Relaxed structures: Im-3m Li(110) on P4/mmm MnAl(101)

12 cells of Li(110) on 4 of MnAl(101), with [1-1-3] along [010]; the film is strained by +1.2% and −3.2% in the plane and +1.3% along its normal. The learned potential PET-MAD placed the film on the substrate, for up to three pairs of terminations. DFT then relaxed up to 6 Å on each side of the interface, with the rest of the substrate held and the rest of the film rigid, and the same atoms of each slab alone.

The interface (Al48Li60Mn48), relaxed in r2SCAN+rVV10:
156
Lattice="-5.5807 0 0 -2.7903 -17.9683 0 0 0 38.4" pbc="T T F"
Mn -5.581 -17.651 7.63
Mn -2.79 -17.651 7.63
Al -6.976 -15.405 7.63
Al -4.186 -15.405 7.63
Mn -5.581 -13.158 7.63
Mn -2.79 -13.158 7.63
Al -6.976 -10.912 7.63
Al -4.186 -10.912 7.63
Mn -5.581 -8.666 7.63
Mn -2.79 -8.666 7.63
Al -4.186 -6.42 7.63
Al -1.395 -6.42 7.63
Mn -5.581 -4.174 7.63
Mn -2.79 -4.174 7.63
Al -4.186 -1.928 7.63
Al -1.395 -1.928 7.63
Mn -5.581 -15.917 9.817
Mn -2.79 -15.917 9.817
Al -6.976 -13.671 9.817
Al -4.186 -13.671 9.817
Mn -5.581 -11.425 9.817
Mn -2.79 -11.425 9.817
Al -6.976 -9.179 9.817
Al -4.186 -9.179 9.817
Mn -5.581 -6.933 9.817
Mn -2.79 -6.933 9.817
Al -4.186 -4.687 9.817
Al -1.395 -4.687 9.817
Mn -5.581 -2.441 9.817
Mn -2.79 -2.441 9.817
Al -4.186 -0.195 9.817
Al -1.395 -0.195 9.817
Al -6.976 -16.43 12.004
Al -4.186 -16.43 12.004
Mn -5.581 -14.184 12.004
Mn -2.79 -14.184 12.004
Al -6.976 -11.938 12.004
Al -4.186 -11.938 12.004
Mn -5.581 -9.692 12.004
Mn -2.79 -9.692 12.004
Al -4.186 -7.446 12.004
Al -1.395 -7.446 12.004
Mn -5.581 -5.2 12.004
Mn -2.79 -5.2 12.004
Al -4.186 -2.954 12.004
Al -1.395 -2.954 12.004
Mn -5.581 -0.708 12.004
Mn -2.79 -0.708 12.004
Mn -5.582 -16.967 14.19
Mn -2.789 -16.967 14.196
Al -6.979 -14.723 14.204
Al -4.185 -14.723 14.206
Mn -5.582 -12.475 14.194
Mn -2.792 -12.474 14.189
Al -6.977 -10.231 14.205
Al -4.189 -10.232 14.205
Mn -5.581 -7.984 14.191
Mn -2.792 -7.985 14.194
Al -4.186 -5.739 14.2
Al -1.394 -5.739 14.203
Mn -5.581 -3.492 14.195
Mn -2.788 -3.493 14.198
Al -4.182 -1.247 14.206
Al -1.395 -1.247 14.202
Al -6.972 -17.484 16.396
Al -4.194 -17.479 16.377
Mn -5.587 -15.24 16.393
Mn -2.788 -15.242 16.402
Al -6.982 -12.989 16.383
Al -4.181 -12.985 16.381
Mn -5.59 -10.747 16.398
Mn -2.799 -10.749 16.394
Al -4.186 -8.504 16.396
Al -1.391 -8.492 16.378
Mn -5.577 -6.259 16.387
Mn -2.793 -6.253 16.382
Al -4.188 -4.003 16.383
Al -1.391 -4.015 16.409
Mn -5.575 -1.764 16.389
Mn -2.777 -1.768 16.396
Mn -5.561 -13.523 18.539
Mn -0.038 -0.043 18.543
Al -4.194 -15.759 18.597
Mn -2.787 -13.521 18.604
Al -7.01 -11.296 18.602
Al -4.222 -11.236 18.64
Mn -5.595 -9.021 18.618
Mn -2.742 -9.04 18.581
Al -4.179 -6.811 18.595
Al -1.408 -6.724 18.586
Mn -5.554 -4.559 18.619
Mn -2.837 -4.535 18.594
Al -1.346 -2.317 18.645
Al -4.161 -2.248 18.596
Mn -2.788 -0.055 18.607
Al -6.968 -15.766 18.675
Li -5.426 -16.504 20.979
Li -2.884 -15.085 20.992
Li -3.216 -12.077 21.018
Li -6.196 -10.544 21.047
Li -3.839 -8.971 20.978
Li -6.758 -7.701 21.05
Li -1.642 -4.592 20.974
Li -4.816 -3.094 21.034
Li -5.981 -13.533 21.071
Li -4.277 -5.916 21.104
Li -2.284 -1.515 21.052
Li -5.087 -0.101 21.055
Li -3.936 -17.297 23.54
Li -2.253 -9.797 23.528
Li -3.227 -3.81 23.54
Li -6.931 -15.794 23.562
Li -4.352 -14.282 23.551
Li -7.385 -12.787 23.619
Li -4.813 -11.292 23.587
Li -5.278 -8.297 23.594
Li -2.731 -6.807 23.58
Li -5.784 -5.304 23.595
Li -0.667 -2.327 23.581
Li -3.696 -0.821 23.621
Li -5.416 -16.537 26.066
Li -2.858 -15.04 26.066
Li -5.881 -13.543 26.066
Li -3.323 -12.045 26.066
Li -6.346 -10.548 26.066
Li -3.788 -9.05 26.066
Li -1.231 -7.553 26.066
Li -4.253 -6.056 26.066
Li -1.696 -4.558 26.066
Li -4.719 -3.061 26.066
Li -2.161 -1.564 26.066
Li -5.184 -0.066 26.066
Li -3.908 -17.289 28.505
Li -6.931 -15.792 28.505
Li -4.373 -14.295 28.505
Li -7.396 -12.797 28.505
Li -4.838 -11.3 28.505
Li -2.28 -9.803 28.505
Li -5.303 -8.305 28.505
Li -2.746 -6.808 28.505
Li -5.768 -5.311 28.505
Li -3.211 -3.813 28.505
Li -0.653 -2.316 28.505
Li -3.676 -0.818 28.505
Li -5.423 -16.533 30.892
Li -2.865 -15.036 30.892
Li -5.888 -13.539 30.892
Li -3.33 -12.041 30.892
Li -6.353 -10.544 30.892
Li -3.795 -9.046 30.892
Li -1.237 -7.549 30.892
Li -4.26 -6.052 30.892
Li -1.702 -4.555 30.892
Li -4.725 -3.057 30.892
Li -2.167 -1.56 30.892
Li -5.19 -0.062 30.892

The strained slab of Im-3m Li(110) alone (Li60), relaxed in r2SCAN+rVV10:
60
Lattice="-5.5807 0 0 -2.7903 -17.9683 0 0 0 23.04" pbc="T T F"
Li -5.424 -16.518 6.697
Li -2.866 -15.02 6.697
Li -5.889 -13.523 6.697
Li -3.331 -12.026 6.697
Li -6.354 -10.528 6.697
Li -3.796 -9.031 6.697
Li -1.238 -7.534 6.697
Li -4.261 -6.036 6.697
Li -1.704 -4.539 6.697
Li -4.726 -3.041 6.697
Li -2.168 -1.544 6.697
Li -5.191 -0.047 6.697
Li -3.908 -17.271 9.082
Li -6.93 -15.773 9.082
Li -4.372 -14.276 9.082
Li -7.395 -12.779 9.082
Li -4.838 -11.281 9.082
Li -2.28 -9.784 9.082
Li -5.303 -8.287 9.082
Li -2.745 -6.789 9.082
Li -5.768 -5.292 9.082
Li -3.21 -3.795 9.082
Li -0.652 -2.297 9.082
Li -3.675 -0.8 9.082
Li -5.417 -16.522 11.517
Li -2.859 -15.025 11.517
Li -5.882 -13.528 11.517
Li -3.324 -12.03 11.517
Li -6.347 -10.533 11.517
Li -3.789 -9.036 11.517
Li -1.232 -7.538 11.517
Li -4.254 -6.041 11.517
Li -1.696 -4.543 11.517
Li -4.719 -3.046 11.517
Li -2.162 -1.549 11.517
Li -5.184 -0.051 11.517
Li -3.909 -17.274 13.957
Li -6.932 -15.777 13.957
Li -4.374 -14.28 13.957
Li -7.397 -12.782 13.957
Li -4.839 -11.285 13.957
Li -2.281 -9.788 13.957
Li -5.304 -8.29 13.957
Li -2.746 -6.793 13.957
Li -5.769 -5.296 13.957
Li -3.211 -3.798 13.957
Li -0.654 -2.301 13.957
Li -3.676 -0.804 13.957
Li -5.424 -16.518 16.343
Li -2.866 -15.021 16.343
Li -5.889 -13.524 16.343
Li -3.331 -12.026 16.343
Li -6.354 -10.529 16.343
Li -3.796 -9.032 16.343
Li -1.238 -7.534 16.343
Li -4.261 -6.037 16.343
Li -1.703 -4.54 16.343
Li -4.726 -3.042 16.343
Li -2.168 -1.545 16.343
Li -5.191 -0.048 16.343
